Relaxed structures: Pnma YCrO3(100) on R-3c LaAlO3(11-20)

1 cell of YCrO3(100) on 1 of LaAlO3(11-20), with [001] along [1-10-1]; the film is strained by +2.2% and +0.4% in the plane and −1.1% along its normal. The learned potential PET-MAD placed the film on the substrate, for up to three pairs of terminations. DFT then relaxed up to 6 Å on each side of the interface, with the rest of the substrate held and the rest of the film rigid, and the same atoms of each slab alone.

The interface (14 Al, 14 Cr, 14 La, 84 O and 14 Y atoms), relaxed in r2SCAN+rVV10:
140
Lattice="5.3394 0 0 -0.0204 7.5582 0 0 0 50.4" pbc="T T F"
O 1.657 0.021 6.678
O 1.631 3.772 6.722
O 5.159 5.679 7.524
La 2.596 5.682 7.646
La 2.603 1.896 7.665
O 5.227 1.883 7.691
Al 0.139 3.81 7.792
Al 0.149 7.535 7.769
O 3.912 3.824 8.874
O 3.961 7.517 8.953
O 1.243 7.45 9.194
O 1.189 3.871 9.263
O 2.647 1.891 10.265
Al 2.665 0.006 10.39
La 5.32 1.877 10.393
Al 2.667 3.773 10.389
La 5.282 5.689 10.417
O 2.71 5.666 10.508
O 4.091 3.672 11.632
O 1.333 0.093 11.743
O 3.996 0.099 11.737
O 1.436 3.693 11.852
O -0.015 5.669 12.916
Al 0 0 13.067
La 2.665 1.89 13.067
Al -0.01 3.779 13.067
La 2.654 5.669 13.067
O -0.005 1.89 13.217
O 3.919 3.885 14.329
O 1.39 7.452 14.329
O 1.249 3.885 14.48
O 4.06 7.452 14.48
O 2.665 1.89 15.591
Al 2.67 0 15.742
La -0.005 1.89 15.742
Al 2.659 3.779 15.742
La -0.015 5.669 15.742
O 2.654 5.669 15.892
O 1.26 0.106 17.004
O 4.07 3.673 17.004
O 3.929 0.106 17.154
O 1.4 3.673 17.154
O -0.015 5.669 18.266
Al 0 0 18.416
La 2.665 1.89 18.416
Al -0.01 3.779 18.416
La 2.654 5.669 18.416
O -0.005 1.89 18.567
O 3.961 3.901 19.726
O 1.4 7.516 19.666
O 1.295 3.824 19.775
O 4.063 7.428 19.833
O 2.791 1.888 21.005
La -0.005 1.899 21.068
Al 2.646 3.805 21.088
La 0 5.666 21.112
Al 2.652 7.53 21.089
O 2.537 5.668 21.183
O 1.244 0.174 22.32
O 1.292 3.599 22.384
O 3.978 3.863 22.472
O 3.911 7.464 22.536
La 2.669 1.89 23.654
O 0.247 5.666 23.662
O 5.08 1.885 23.847
Al 0.024 3.803 23.775
La 2.69 5.66 23.839
Al 0.005 7.526 23.771
O 1.467 0.285 24.937
O 1.437 3.472 24.968
O 4.191 4.078 25.277
O 4.205 7.25 25.303
Y 0.038 1.879 26.167
O 2.09 5.662 26.317
Cr 2.613 3.802 26.477
Cr 2.607 7.522 26.472
O 3.151 1.884 26.553
Y 5.211 5.662 26.706
O 1.041 0.408 27.569
O 1.036 3.349 27.58
O 3.722 4.182 28.062
O 3.707 7.144 28.066
Y 2.555 1.882 28.827
O 0.531 5.662 28.935
Cr 5.312 3.782 29.168
Cr 5.301 7.541 29.167
O 4.742 1.882 29.335
Y 2.714 5.66 29.489
O 1.594 0.406 30.256
O 1.587 3.359 30.257
O 4.25 4.19 30.793
O 4.242 7.133 30.795
Y 0.047 1.881 31.541
O 2.045 5.661 31.693
Cr 2.626 3.772 31.889
Cr 2.616 7.55 31.889
O 3.207 1.882 32.085
Y 5.206 5.662 32.238
O 1.011 0.408 32.983
O 1.002 3.354 32.986
O 3.669 4.186 33.529
O 3.663 7.134 33.528
Y 2.547 1.883 34.275
O 0.527 5.661 34.428
Cr 5.296 3.771 34.624
Cr 5.286 7.55 34.624
O 4.726 1.881 34.82
Y 2.706 5.66 34.972
O 1.591 0.41 35.718
O 1.582 3.353 35.72
O 4.25 4.19 36.262
O 4.242 7.133 36.263
Y 0.047 1.881 37.01
O 2.045 5.661 37.162
Cr 2.626 3.772 37.358
Cr 2.616 7.55 37.358
O 3.207 1.882 37.554
Y 5.206 5.662 37.707
O 1.011 0.408 38.452
O 1.002 3.354 38.455
O 3.692 4.192 38.992
O 3.686 7.128 38.991
Y 2.542 1.884 39.723
O 0.487 5.661 40.006
Cr 5.282 0.019 40.124
Cr 5.272 3.745 40.123
O 4.715 1.882 40.335
Y 2.755 5.66 40.482
O 1.602 0.383 41.09
O 1.591 3.381 41.092
O 4.183 4.164 41.791
O 4.176 7.16 41.791
Y 5.318 1.88 42.64
Cr 2.494 0.124 42.759
Cr 2.484 3.64 42.761
O 2.281 5.662 42.757
O 3.179 1.883 43.121
Y 0.106 5.661 43.061
O 0.864 0.14 43.712
O 0.855 3.623 43.713

The strained slab of Pnma YCrO3(100) alone (14 Cr, 42 O and 14 Y atoms), relaxed in r2SCAN+rVV10:
70
Lattice="5.3394 0 0 -0.0204 7.5582 0 0 0 32" pbc="T T F"
O 4.469 3.917 6.962
O 4.459 7.407 6.962
O 2.186 5.659 7.594
Y 5.186 1.883 7.685
O 3.035 1.881 7.942
Cr 2.81 3.861 7.875
Cr 2.8 7.46 7.875
Y -0.002 5.664 8.024
O 1.086 0.382 8.916
O 1.079 3.381 8.918
O 3.652 4.139 9.531
O 3.643 7.178 9.53
Y 2.503 1.882 10.19
O 0.517 5.661 10.312
Cr 5.317 3.788 10.528
Cr 5.307 7.533 10.528
O 4.756 1.88 10.639
Y 2.686 5.658 10.897
O 1.57 0.406 11.648
O 1.562 3.357 11.647
O 4.247 4.189 12.171
O 4.239 7.132 12.173
Y 0.044 1.88 12.919
O 2.042 5.66 13.071
Cr 2.623 3.771 13.267
Cr 2.613 7.549 13.267
O 3.204 1.881 13.463
Y 5.203 5.661 13.616
O 1.008 0.407 14.361
O 0.999 3.353 14.364
O 3.666 4.185 14.907
O 3.66 7.133 14.906
Y 2.544 1.882 15.653
O 0.524 5.66 15.806
Cr 5.293 3.77 16.002
Cr 5.283 7.549 16.002
O 4.723 1.88 16.198
Y 2.703 5.659 16.35
O 1.588 0.409 17.096
O 1.579 3.353 17.099
O 4.247 4.189 17.64
O 4.239 7.132 17.641
Y 0.044 1.88 18.388
O 2.042 5.66 18.54
Cr 2.623 3.771 18.736
Cr 2.613 7.549 18.736
O 3.204 1.881 18.932
Y 5.203 5.661 19.085
O 1.008 0.407 19.83
O 0.999 3.353 19.833
O 3.689 4.191 20.37
O 3.683 7.127 20.369
Y 2.539 1.883 21.101
O 0.484 5.66 21.384
Cr 5.279 0.018 21.502
Cr 5.269 3.744 21.502
O 4.713 1.881 21.713
Y 2.752 5.659 21.86
O 1.599 0.382 22.468
O 1.589 3.38 22.471
O 4.18 4.163 23.169
O 4.173 7.159 23.169
Y 5.315 1.879 24.018
Cr 2.491 0.123 24.137
Cr 2.481 3.639 24.139
O 2.278 5.661 24.135
Y 0.103 5.66 24.439
O 3.176 1.882 24.499
O 0.861 0.139 25.09
O 0.852 3.622 25.091

The interface (14 Al, 14 Cr, 14 La, 84 O and 14 Y atoms), relaxed in r2SCAN+rVV10:
140
Lattice="5.3394 0 0 -0.0204 7.5582 0 0 0 50.4" pbc="T T F"
O 1.689 0.021 6.681
O 3.636 3.759 6.683
O -0.015 5.668 7.577
La 2.654 5.67 7.622
O -0.003 1.89 7.709
La 2.665 1.893 7.667
Al 5.11 3.799 7.771
Al 0.199 7.539 7.77
O 1.404 3.832 8.835
O 3.905 7.505 8.831
O 4.12 3.844 9.26
O 1.188 7.489 9.259
O 2.665 1.889 10.268
Al 2.655 0.007 10.385
La 5.334 1.892 10.39
Al 2.674 3.772 10.386
La 5.323 5.67 10.404
O 2.656 5.67 10.491
O 4.045 0.082 11.679
O 1.286 3.697 11.681
O 1.388 0.105 11.789
O 3.943 3.671 11.788
O -0.015 5.669 12.913
Al 0 0 13.063
La 2.665 1.89 13.063
Al -0.01 3.779 13.063
La 2.654 5.669 13.063
O -0.005 1.89 13.214
O 3.919 3.885 14.326
O 1.39 7.452 14.326
O 1.249 3.885 14.476
O 4.06 7.452 14.476
O 2.665 1.89 15.588
Al 2.67 0 15.738
La -0.005 1.89 15.738
Al 2.659 3.779 15.738
La -0.015 5.669 15.738
O 2.654 5.669 15.889
O 1.26 0.106 17
O 4.07 3.673 17
O 3.929 0.106 17.151
O 1.4 3.673 17.151
O -0.015 5.669 18.263
Al 0 0 18.413
La 2.665 1.89 18.413
Al -0.01 3.779 18.413
La 2.654 5.669 18.413
O -0.005 1.89 18.563
O 3.962 3.901 19.723
O 1.399 7.516 19.663
O 1.295 3.824 19.771
O 4.062 7.428 19.829
O 2.791 1.888 21.001
La -0.005 1.899 21.064
Al 2.646 3.805 21.084
La 0 5.666 21.109
Al 2.653 7.53 21.086
O 2.538 5.668 21.179
O 1.245 0.175 22.317
O 1.293 3.599 22.381
O 3.979 3.863 22.469
O 3.912 7.464 22.532
La 2.67 1.89 23.65
O 0.248 5.666 23.658
O 5.08 1.885 23.843
Al 0.025 3.803 23.771
La 2.691 5.66 23.835
Al 0.005 7.526 23.767
O 1.467 0.286 24.934
O 1.438 3.472 24.965
O 4.192 4.078 25.273
O 4.205 7.25 25.299
Y 0.039 1.879 26.164
O 2.091 5.662 26.314
O 3.152 1.884 26.549
Cr 2.614 3.803 26.473
Cr 2.608 7.522 26.469
Y 5.212 5.663 26.702
O 1.042 0.409 27.565
O 1.038 3.349 27.576
O 3.723 4.183 28.058
O 3.708 7.144 28.062
Y 2.556 1.882 28.823
O 0.532 5.663 28.932
Cr 5.314 3.783 29.165
Cr 5.302 7.541 29.163
O 4.743 1.882 29.332
Y 2.715 5.66 29.485
O 1.595 0.406 30.253
O 1.588 3.359 30.254
O 4.252 4.19 30.79
O 4.243 7.134 30.791
Y 0.048 1.881 31.537
O 2.047 5.661 31.689
Cr 2.627 3.772 31.885
Cr 2.618 7.551 31.886
O 3.208 1.883 32.081
Y 5.207 5.663 32.235
O 1.012 0.408 32.979
O 1.003 3.355 32.983
O 3.67 4.187 33.526
O 3.664 7.135 33.524
Y 2.548 1.884 34.271
O 0.528 5.662 34.424
Cr 5.297 3.772 34.62
Cr 5.287 7.551 34.621
O 4.727 1.882 34.816
Y 2.707 5.66 34.968
O 1.592 0.411 35.714
O 1.583 3.354 35.717
O 4.252 4.19 36.258
O 4.243 7.134 36.26
Y 0.048 1.881 37.006
O 2.047 5.661 37.158
Cr 2.627 3.772 37.354
Cr 2.618 7.551 37.354
O 3.208 1.883 37.55
Y 5.207 5.663 37.703
O 1.012 0.408 38.448
O 1.003 3.355 38.452
O 3.693 4.193 38.989
O 3.687 7.128 38.987
Y 2.543 1.885 39.719
O 0.489 5.662 40.002
Cr 5.283 0.02 40.12
Cr 5.273 3.746 40.12
O 4.717 1.882 40.331
Y 2.756 5.66 40.479
O 1.603 0.384 41.086
O 1.593 3.381 41.089
O 4.184 4.164 41.787
O 4.177 7.16 41.787
Y 5.319 1.881 42.636
Cr 2.495 0.125 42.755
Cr 2.485 3.641 42.757
O 2.282 5.662 42.753
O 3.18 1.883 43.118
Y 0.107 5.661 43.058
O 0.865 0.141 43.708
O 0.856 3.624 43.709

The interface (14 Al, 14 Cr, 14 La, 84 O and 14 Y atoms), relaxed in r2SCAN+rVV10:
140
Lattice="5.3394 0 0 -0.0204 7.5582 0 0 0 50.4" pbc="T T F"
O 3.661 0.018 6.696
O 1.663 3.761 6.692
O -0.013 5.671 7.599
La 2.653 5.672 7.619
O -0.005 1.888 7.723
La 2.662 1.891 7.66
Al 0.2 3.797 7.785
Al 5.107 7.542 7.786
O 3.891 3.825 8.795
O 1.415 7.513 8.804
O 1.177 3.83 9.295
O 4.129 7.504 9.295
O 2.667 1.89 10.279
Al 2.667 0.007 10.383
La -0.005 1.89 10.386
Al 2.662 3.771 10.382
La -0.015 5.671 10.406
O 2.654 5.668 10.474
O 1.22 0.08 11.599
O 4.11 3.7 11.597
O 3.873 0.086 11.864
O 1.455 3.691 11.865
O -0.015 5.669 12.909
Al 0 0 13.06
La 2.665 1.89 13.06
Al -0.01 3.779 13.06
La 2.654 5.669 13.06
O -0.005 1.89 13.21
O 3.919 3.885 14.322
O 1.39 7.452 14.322
O 1.249 3.885 14.472
O 4.06 7.452 14.472
O 2.665 1.89 15.584
Al 2.67 0 15.735
La -0.005 1.89 15.735
Al 2.659 3.779 15.735
La -0.015 5.669 15.735
O 2.654 5.669 15.885
O 1.26 0.106 16.997
O 4.07 3.673 16.997
O 3.929 0.106 17.147
O 1.4 3.673 17.147
O -0.015 5.669 18.259
Al 0 0 18.41
La 2.665 1.89 18.41
Al -0.01 3.779 18.41
La 2.654 5.669 18.41
O -0.005 1.89 18.56
O 3.955 3.819 19.715
O 1.391 7.436 19.66
O 1.287 3.913 19.768
O 4.059 7.52 19.826
O 2.551 1.892 20.987
Al 2.661 0.004 21.078
La 5.322 1.892 21.097
Al 2.635 3.78 21.077
La 5.319 5.662 21.067
O 2.769 5.672 21.153
O 1.207 7.471 22.315
O 1.277 3.87 22.381
O 3.908 0.172 22.524
O 3.958 3.624 22.461
O 0.232 1.894 23.746
La 2.635 5.669 23.655
Al 5.335 0.051 23.763
La 2.656 1.9 23.833
Al -0.004 3.739 23.765
O 5.052 5.675 23.766
O 1.408 7.251 24.931
O 1.391 4.111 24.965
O 4.183 0.276 25.293
O 4.149 3.515 25.265
Y -0.008 5.68 26.149
O 2.073 1.897 26.294
Cr 2.589 0.032 26.465
Cr 2.574 3.765 26.47
O 3.105 5.677 26.558
Y 5.186 1.902 26.675
O 0.993 4.211 27.567
O 0.984 7.149 27.559
O 3.686 3.374 28.048
O 3.687 0.418 28.054
Y 2.507 5.682 28.822
O 0.505 1.9 28.911
Cr 5.282 0.021 29.152
Cr 5.273 3.777 29.154
O 4.693 5.677 29.326
Y 2.686 1.898 29.477
O 1.545 4.201 30.246
O 1.536 7.158 30.244
O 4.222 0.428 30.781
O 4.213 3.372 30.782
Y -0.002 5.677 31.529
O 2.017 1.899 31.681
Cr 2.598 0.01 31.877
Cr 2.588 3.789 31.877
O 3.158 5.679 32.073
Y 5.178 1.901 32.226
O 0.962 4.204 32.971
O 0.954 7.151 32.974
O 3.64 0.425 33.517
O 3.634 3.372 33.515
Y 2.498 5.68 34.263
O 0.499 1.9 34.416
Cr 5.268 0.01 34.612
Cr 5.258 3.789 34.612
O 4.677 5.678 34.808
Y 2.678 1.898 34.96
O 1.542 4.207 35.706
O 1.533 7.15 35.708
O 4.222 0.428 36.25
O 4.213 3.372 36.251
Y -0.002 5.677 36.998
O 2.017 1.899 37.15
Cr 2.598 0.01 37.346
Cr 2.588 3.789 37.346
O 3.158 5.679 37.542
Y 5.178 1.901 37.695
O 0.962 4.204 38.44
O 0.954 7.151 38.443
O 3.663 0.43 38.98
O 3.657 3.366 38.979
Y 2.493 5.681 39.711
O 0.459 1.899 39.994
Cr 5.233 3.816 40.112
Cr 5.223 7.542 40.111
O 4.667 5.678 40.323
Y 2.726 1.898 40.47
O 1.553 4.18 41.078
O 1.543 7.177 41.08
O 4.154 0.402 41.779
O 4.148 3.398 41.778
Y 5.269 5.677 42.627
O 2.253 1.9 42.745
Cr 2.445 3.921 42.747
Cr 2.435 7.437 42.749
Y 0.078 1.899 43.049
O 3.13 5.679 43.109
O 0.815 3.937 43.7
O 0.806 7.42 43.7
